Relaxed crystal structures

TiAu6 (I4/mmm), relaxed in r2SCAN:
{"group": "I4/mmm", "cell": {"a": 6.939, "c": 5.437}, "sites": [["Ti", "2a", 0, 0, 0], ["Au", "4d", 0, 0.5, 0.25], ["Au", "8h", 0.2974, 0.2974, 0]]}

TiAu6 (R-3), relaxed in r2SCAN:
{"group": "R-3", "cell": {"a": 7.663, "c": 7.082}, "sites": [["Ti", "3a", 0, 0, 0], ["Au", "18f", 0.4282, 0.1468, 0.006]]}

TiAu6 (C2/m), relaxed in r2SCAN:
{"group": "C2/m", "cell": {"a": 9.277, "b": 4.009, "c": 6.541, "beta": 98.83}, "sites": [["Ti", "2a", 0, 0, 0], ["Au", "4i", 0.7148, 0, 0.1357], ["Au", "4i", 0.4368, 0, 0.2794], ["Au", "4i", 0.1439, 0, 0.4203]]}

TiAu8 (I4/mmm), relaxed in r2SCAN:
{"group": "I4/mmm", "cell": {"a": 8.865, "c": 3.989}, "sites": [["Ti", "2a", 0, 0, 0], ["Au", "8h", 0.3391, 0.3391, 0], ["Au", "8i", 0.3292, 0, 0]]}

TiAu6 (C2/m), relaxed in r2SCAN:
{"group": "C2/m", "cell": {"a": 4.968, "b": 8.637, "c": 17.144, "beta": 99.83}, "sites": [["Ti", "2a", 0, 0, 0], ["Au", "4g", 0, 0.3314, 0], ["Au", "4i", 0.6911, 0, 0.1422], ["Au", "8j", 0.6922, 0.3386, 0.143], ["Ti", "4i", 0.4036, 0, 0.2856], ["Au", "8j", 0.4026, 0.3326, 0.2849], ["Au", "4i", 0.1456, 0, 0.4258], ["Au", "8j", 0.1372, 0.3363, 0.4266]]}

TiAu6 (Pnma), relaxed in r2SCAN:
{"group": "Pnma", "cell": {"a": 4.994, "b": 4.817, "c": 19.993}, "sites": [["Ti", "4c", 0.1553, 0.25, 0.0693], ["Au", "4c", 0.154, 0.25, 0.2107], ["Au", "4c", 0.1552, 0.25, 0.3595], ["Au", "4c", 0.1608, 0.25, 0.5], ["Au", "4c", 0.1756, 0.25, 0.6404], ["Au", "4c", 0.1849, 0.25, 0.7844], ["Au", "4c", 0.1522, 0.25, 0.9307]]}

TiAu6 (P63/m), relaxed in r2SCAN:
{"group": "P6_3/m", "cell": {"a": 7.589, "c": 4.826}, "sites": [["Ti", "2c", "1/3", "2/3", 0.25], ["Au", "6h", 0.7558, 0.8102, 0.25], ["Au", "6h", 0.9033, 0.5207, 0.25]]}

TiAu6 (C2/m), relaxed in r2SCAN:
{"group": "C2/m", "cell": {"a": 9.212, "b": 4.016, "c": 71.385, "beta": 90.61}, "sites": [["Ti", "2a", 0, 0, 0], ["Au", "4i", 0.7005, 0, 0.0122], ["Au", "4i", 0.4078, 0, 0.0257], ["Au", "4i", 0.0976, 0, 0.0387], ["Au", "4i", 0.8048, 0, 0.0522], ["Ti", "4i", 0.5053, 0, 0.0644], ["Au", "4i", 0.2058, 0, 0.0766], ["Au", "4i", 0.9131, 0, 0.0901], ["Au", "4i", 0.6029, 0, 0.1031], ["Au", "4i", 0.3102, 0, 0.1166], ["Ti", "4i", 0.0107, 0, 0.1288], ["Au", "4i", 0.7112, 0, 0.1409], ["Au", "4i", 0.4185, 0, 0.1545], ["Au", "4i", 0.1084, 0, 0.1675], ["Au", "4i", 0.8157, 0, 0.181], ["Ti", "4i", 0.5162, 0, 0.1931], ["Au", "4i", 0.2167, 0, 0.2053], ["Au", "4i", 0.924, 0, 0.2189], ["Au", "4i", 0.6135, 0, 0.2319], ["Au", "4i", 0.3211, 0, 0.2454], ["Ti", "4i", 0.0216, 0, 0.2576], ["Au", "4i", 0.7221, 0, 0.2696], ["Au", "4i", 0.4299, 0, 0.2832], ["Au", "4i", 0.1188, 0, 0.2963], ["Au", "4i", 0.8264, 0, 0.3096], ["Ti", "4i", 0.5278, 0, 0.3221], ["Au", "4i", 0.2289, 0, 0.334], ["Au", "4i", 0.9369, 0, 0.3472], ["Au", "4i", 0.631, 0, 0.3603], ["Au", "4i", 0.3309, 0, 0.3741], ["Au", "4i", 0.0325, 0, 0.3874], ["Au", "4i", 0.7343, 0, 0.4005], ["Au", "4i", 0.4368, 0, 0.4138], ["Au", "4i", 0.1388, 0, 0.4271], ["Au", "4i", 0.8408, 0, 0.4403], ["Au", "4i", 0.5429, 0, 0.4536], ["Au", "4i", 0.2452, 0, 0.4669], ["Au", "4i", 0.9471, 0, 0.4801], ["Au", "4i", 0.6489, 0, 0.4934]]}

TiAu6 (P4/n), relaxed in r2SCAN:
{"group": "P4/n", "origin": 2, "cell": {"a": 6.497, "c": 28.438}, "sites": [["Ti", "2c", 0.25, 0.25, 0.0354], ["Au", "8g", 0.4564, 0.6442, 0.0352], ["Ti", "2c", 0.75, 0.75, 0.1059], ["Au", "8g", 0.9559, 0.1445, 0.1057], ["Ti", "2c", 0.25, 0.25, 0.1762], ["Au", "8g", 0.456, 0.6441, 0.1762], ["Ti", "2c", 0.75, 0.75, 0.2472], ["Au", "8g", 0.9558, 0.1441, 0.247], ["Ti", "2c", 0.25, 0.25, 0.318], ["Au", "8g", 0.4537, 0.6449, 0.3176], ["Au", "2c", 0.75, 0.75, 0.3921], ["Au", "8g", 0.9544, 0.153, 0.3892], ["Au", "2c", 0.25, 0.25, 0.4648], ["Au", "8g", 0.4482, 0.65, 0.4632]]}

TiAu4 (Pnma), relaxed in r2SCAN:
{"group": "Pnma", "cell": {"a": 4.976, "b": 4.814, "c": 14.185}, "sites": [["Ti", "4c", 0.1571, 0.25, 0.0993], ["Au", "4c", 0.1601, 0.25, 0.298], ["Au", "4c", 0.1609, 0.25, 0.497], ["Au", "4c", 0.1728, 0.25, 0.6948], ["Au", "4c", 0.1524, 0.25, 0.9032]]}

TiAu6 (P21/m), relaxed in r2SCAN:
{"group": "P2_1/m", "cell": {"a": 9.319, "b": 4.057, "c": 6.415, "beta": 96.94}, "sites": [["Ti", "2e", 0.1755, 0.25, 0.2808], ["Au", "2e", 0.323, 0.25, 0.6984], ["Au", "2e", 0.4549, 0.25, 0.1405], ["Au", "2e", 0.6185, 0.25, 0.5835], ["Au", "2e", 0.7531, 0.25, 0.006], ["Au", "2e", 0.8952, 0.25, 0.4402], ["Au", "2e", 0.0326, 0.25, 0.86]]}

TiAu6 (C2/m), relaxed in r2SCAN:
{"group": "C2/m", "cell": {"a": 9.249, "b": 3.931, "c": 13.308, "beta": 96.64}, "sites": [["Au", "4i", 0.3506, 0, 0.0366], ["Au", "4i", 0.0703, 0, 0.1094], ["Ti", "4i", 0.7809, 0, 0.1768], ["Au", "4i", 0.4926, 0, 0.2428], ["Au", "4i", 0.2144, 0, 0.3158], ["Au", "4i", 0.9259, 0, 0.3877], ["Au", "4i", 0.6416, 0, 0.4652]]}

TiAu6 (C2/m), relaxed in r2SCAN:
{"group": "C2/m", "cell": {"a": 9.232, "b": 4.014, "c": 39.042, "beta": 95.6}, "sites": [["Ti", "4i", 0.1289, 0, 0.2042], ["Ti", "4i", 0.2257, 0, 0.4409], ["Ti", "4i", 0.3231, 0, 0.6773], ["Au", "4i", 0.0133, 0, 0.6549], ["Au", "4i", 0.0365, 0, 0.9636], ["Au", "4i", 0.0636, 0, 0.2757], ["Au", "4i", 0.084, 0, 0.5815], ["Au", "4i", 0.1102, 0, 0.891], ["Au", "4i", 0.1606, 0, 0.5119], ["Au", "4i", 0.1796, 0, 0.8177], ["Au", "4i", 0.2006, 0, 0.1343], ["Au", "4i", 0.2585, 0, 0.7484], ["Au", "4i", 0.2719, 0, 0.0608], ["Au", "4i", 0.2906, 0, 0.3699], ["Au", "4i", 0.3455, 0, 0.9879], ["Au", "4i", 0.3672, 0, 0.3004], ["Au", "4i", 0.388, 0, 0.6063], ["Au", "4i", 0.419, 0, 0.9152], ["Au", "4i", 0.4378, 0, 0.2272], ["Au", "4i", 0.4646, 0, 0.5368], ["Au", "4i", 0.4822, 0, 0.8416]]}
